Relaxed surfaces of HfZr7 (P-6m2)

Miller indices refer to the conventional cell with roughly a = 6.5 Å, c = 5.2 Å. A slab's termination, or an adsorbate's site, needn't be the most stable one. Unless it was free, the lattice is the bulk crystal's, which may come from another functional.

A (10-11) slab (3 Hf and 21 Zr atoms), relaxed in r2SCAN with the first 8 atoms held:
24
Lattice="6.4819 0 0 3.2409 7.6111 0 0 0 25.1145" pbc="T T F"
Zr 1.621 1.401 11.291
Zr 4.861 1.401 11.291
Zr 4.868 4.519 11.92
Zr 8.095 4.519 11.92
Zr 3.241 6.941 13.187
Hf 6.482 6.942 13.186
Zr 3.241 2.44 13.824
Zr 6.482 2.446 13.818
Zr 4.875 5.306 7.701
Zr 8.088 5.306 7.701
Zr 1.623 0.988 8.173
Zr 4.859 0.988 8.173
Zr 3.241 3.426 9.442
Hf 6.482 3.404 9.448
Zr 3.241 6.647 9.953
Zr 6.482 6.608 9.977
Zr 4.859 4.835 15.126
Zr 8.105 4.835 15.126
Zr 1.63 0.438 15.681
Zr 4.852 0.438 15.681
Hf 3.241 2.897 16.886
Zr 6.482 2.877 16.944
Zr 3.241 6.104 17.407
Zr 6.482 6.124 17.421

A (21-31) slab (6 Hf and 42 Zr atoms), relaxed in r2SCAN with the first 18 atoms held:
48
Lattice="8.2724 0 0 3.8474 11.5274 0 0 0 26.7613" pbc="T T F"
Zr 6.065 1.206 11.417
Zr 7.984 6.971 11.422
Zr 6.387 4.301 12.077
Zr 8.31 10.066 12.076
Zr 3.515 2.972 12.401
Zr 5.444 8.726 12.41
Zr 1.924 0.296 13.056
Hf 3.847 6.06 13.057
Zr 9.259 4.723 13.378
Zr 11.177 10.489 13.383
Zr 7.656 2.056 14.037
Zr 9.58 7.819 14.038
Zr 4.79 0.716 14.371
Zr 6.708 6.49 14.363
Zr 5.118 3.814 15.017
Hf 7.041 9.578 15.018
Zr 2.251 2.479 15.345
Zr 4.18 8.241 15.339
Zr 5.533 11.472 7.826
Zr 1.689 3.009 8.332
Zr 3.724 8.931 8.315
Zr 7.319 1.571 8.576
Zr 9.201 7.403 8.654
Zr 7.596 4.654 9.244
Hf 9.48 10.372 9.212
Zr 6.578 9.219 9.524
Zr 4.764 3.383 9.551
Zr 5.099 6.515 10.143
Zr 3.269 0.757 10.151
Zr 2.19 5.233 10.413
Zr 4.138 11.047 10.46
Hf 8.891 2.558 11.115
Zr 10.869 8.321 11.076
Zr 2.626 5.584 16.021
Zr 4.541 11.296 16.023
Zr 7.964 4.23 16.281
Zr 9.842 9.995 16.284
Hf 6.474 1.494 16.872
Zr 8.397 7.265 16.995
Zr 3.641 0.279 17.259
Zr 5.509 6.094 17.31
Zr 3.953 3.443 17.822
Zr 5.805 9.17 17.881
Zr 0.971 2.073 18.164
Zr 3.101 7.802 18.154
Hf 9.56 5.051 18.681
Zr 11.338 10.927 18.66
Zr 6.844 3.568 19.012

A (21-32) slab (7 Hf and 49 Zr atoms), relaxed in r2SCAN with the first 24 atoms held:
56
Lattice="8.2724 0 0 1.8855 13.8174 0 0 0 25.908" pbc="T T F"
Zr 7.618 3.522 10.772
Hf 4.425 10.43 10.773
Zr 4.746 4.863 11.044
Zr 9.836 11.777 11.051
Zr 6.348 0.654 11.591
Zr 3.156 7.563 11.591
Zr 3.482 2.008 11.859
Zr 8.561 8.91 11.863
Hf 1.885 4.695 12.409
Zr 6.964 11.605 12.408
Zr 7.297 6.042 12.687
Zr 4.092 12.945 12.68
Zr 0.616 1.828 13.227
Zr 5.694 8.736 13.227
Zr 6.022 3.175 13.5
Zr 2.828 10.09 13.495
Zr 4.425 5.87 14.045
Hf 9.504 12.778 14.045
Zr 4.757 0.307 14.324
Zr 1.553 7.21 14.316
Zr 3.155 3.001 14.863
Zr 8.235 9.91 14.864
Zr 8.561 4.355 15.131
Zr 5.368 11.257 15.136
Zr 2.666 1.075 7.714
Hf 7.674 7.96 7.756
Zr 8.12 2.392 7.974
Zr 4.929 9.318 7.985
Zr 6.468 5.184 8.515
Zr 3.282 12.113 8.513
Zr 3.596 6.582 8.649
Zr 8.65 13.49 8.653
Hf 5.144 2.311 9.21
Zr 1.952 9.238 9.174
Zr 2.215 3.603 9.409
Zr 7.261 10.506 9.408
Zr 9.01 6.375 9.936
Zr 5.818 13.289 9.945
Zr 0.974 0.77 10.273
Zr 6.055 7.674 10.292
Zr 1.841 0.198 15.609
Hf 6.908 7.104 15.617
Zr 7.16 1.487 15.975
Zr 3.978 8.402 15.968
Zr 5.714 4.263 16.514
Zr 2.503 11.186 16.5
Zr 2.789 5.551 16.744
Zr 7.841 12.485 16.728
Hf 4.302 1.296 17.196
Zr 9.366 8.188 17.243
Zr 1.445 2.674 17.39
Zr 6.511 9.581 17.382
Zr 8.057 5.484 17.922
Zr 4.851 12.393 17.93
Zr 5.32 6.839 18.196
Zr 2.116 13.748 18.206

A (21-32) slab (7 Hf and 49 Zr atoms), relaxed in r2SCAN with the first 20 atoms held:
56
Lattice="8.2724 0 0 1.8855 13.8174 0 0 0 26.7245" pbc="T T F"
Zr 8.888 6.388 11.59
Zr 5.695 13.298 11.591
Zr 0.943 0.827 11.863
Zr 6.022 7.743 11.858
Zr 7.618 3.522 12.408
Hf 4.425 10.43 12.408
Zr 4.746 4.863 12.68
Zr 9.836 11.777 12.687
Zr 6.348 0.654 13.226
Zr 3.156 7.563 13.227
Zr 3.482 2.008 13.494
Zr 8.561 8.91 13.499
Hf 1.885 4.695 14.045
Zr 6.964 11.605 14.044
Zr 7.297 6.042 14.323
Zr 4.092 12.945 14.316
Zr 0.616 1.828 14.863
Zr 5.694 8.736 14.863
Zr 6.022 3.175 15.135
Zr 2.828 10.09 15.131
Hf 1.987 13.681 7.791
Zr 5.551 1.181 8.011
Zr 3.888 3.919 8.531
Zr 9.148 10.962 8.496
Zr 6.172 12.282 8.659
Zr 1.067 5.308 8.757
Zr 2.611 1.212 9.17
Zr 7.898 2.39 9.382
Hf 7.714 8.036 9.355
Zr 4.776 9.396 9.463
Zr 6.479 5.218 9.965
Zr 3.284 12.109 9.987
Zr 3.474 6.465 10.198
Zr 8.559 13.391 10.3
Hf 5.118 2.366 10.803
Zr 1.951 9.287 10.771
Zr 7.239 10.544 10.977
Zr 2.2 3.678 11.076
Zr 4.441 5.885 15.653
Hf 9.516 12.833 15.731
Zr 1.512 7.175 15.933
Zr 4.695 0.293 15.956
Zr 8.246 9.976 16.431
Zr 3.135 3.12 16.503
Zr 8.423 4.378 16.766
Zr 5.256 11.268 16.763
Zr 1.841 0.145 17.265
Hf 6.954 7.153 17.298
Zr 7.21 1.526 17.404
Zr 4.017 8.383 17.539
Zr 5.551 4.265 17.976
Zr 2.346 11.134 18.049
Zr 2.779 5.651 18.215
Zr 7.674 12.415 18.223
Zr 9.323 8.359 18.73
Zr 6.549 9.673 18.979
